Relaxed crystal structures

Mn3Fe3Si2B (P-62m), relaxed in r2SCAN:
{"group": "P-62m", "cell": {"a": 6.252, "c": 2.98}, "sites": [["Fe", "3f", 0.2446, 0, 0], ["Mn", "3g", 0.6236, 0, 0.5], ["Si", "2c", "1/3", "2/3", 0], ["B", "1b", 0, 0, 0.5]]}

Cr3Fe3Si2P (P-62m), relaxed in r2SCAN:
{"group": "P-62m", "cell": {"a": 5.912, "c": 3.559}, "sites": [["Fe", "3f", 0.2419, 0, 0], ["Cr", "3g", 0.5859, 0, 0.5], ["Si", "2c", "1/3", "2/3", 0], ["P", "1b", 0, 0, 0.5]]}

Cr3Fe3Ge2B (P-62m), relaxed in r2SCAN:
{"group": "P-62m", "cell": {"a": 6.338, "c": 3.085}, "sites": [["Fe", "3f", 0.2369, 0, 0], ["Cr", "3g", 0.63, 0, 0.5], ["Ge", "2c", "1/3", "2/3", 0], ["B", "1b", 0, 0, 0.5]]}

Cr3Fe3BP2 (P-62m), relaxed in r2SCAN:
{"group": "P-62m", "cell": {"a": 5.871, "c": 3.302}, "sites": [["Fe", "3f", 0.2427, 0, 0], ["Cr", "3g", 0.6104, 0, 0.5], ["P", "2c", "1/3", "2/3", 0], ["B", "1b", 0, 0, 0.5]]}

CrFeP (P-62m), relaxed in r2SCAN:
{"group": "P-62m", "cell": {"a": 5.813, "c": 3.548}, "sites": [["Fe", "3f", 0.2499, 0, 0], ["Cr", "3g", 0.5865, 0, 0.5], ["P", "2c", "1/3", "2/3", 0], ["P", "1b", 0, 0, 0.5]]}

Cr3Fe3Ge2C (Amm2), relaxed in r2SCAN:
{"group": "Amm2", "cell": {"a": 3.237, "b": 10.637, "c": 6.237}, "sites": [["Cr", "2a", 0, 0, 0], ["Cr", "4d", 0, 0.1915, 0.4719], ["Fe", "2b", 0.5, 0, 0.425], ["Fe", "4e", 0.5, 0.1191, 0.7659], ["Ge", "4e", 0.5, 0.1616, 0.1534], ["C", "2a", 0, 0, 0.6471]]}

Cr3Fe3BeGe2 (P-62m), relaxed in r2SCAN:
{"group": "P-62m", "cell": {"a": 6.202, "c": 3.521}, "sites": [["Fe", "3f", 0.2278, 0, 0], ["Cr", "3g", 0.6001, 0, 0.5], ["Ge", "2c", "1/3", "2/3", 0], ["Be", "1b", 0, 0, 0.5]]}

Cr3Fe3Ga2B (P-62m), relaxed in r2SCAN:
{"group": "P-62m", "cell": {"a": 6.613, "c": 2.854}, "sites": [["Fe", "3f", 0.2424, 0, 0], ["Cr", "3g", 0.6323, 0, 0.5], ["Ga", "2c", "1/3", "2/3", 0], ["B", "1b", 0, 0, 0.5]]}

Cr3Fe3Si2B (P-62m), relaxed in r2SCAN:
{"group": "P-62m", "cell": {"a": 6.207, "c": 2.985}, "sites": [["Fe", "3f", 0.2428, 0, 0], ["Cr", "3g", 0.6187, 0, 0.5], ["Si", "2c", "1/3", "2/3", 0], ["B", "1b", 0, 0, 0.5]]}
